Relaxed crystal structures

V2Cr2C3 (C2/m), relaxed in r2SCAN:
{"group": "C2/m", "cell": {"a": 9.63, "b": 2.913, "c": 5.001, "beta": 101.41}, "sites": [["V", "4i", 0.3754, 0, 0.1123], ["Cr", "4i", 0.1389, 0, 0.3634], ["C", "2a", 0, 0, 0], ["C", "4i", 0.2479, 0, 0.7474]]}
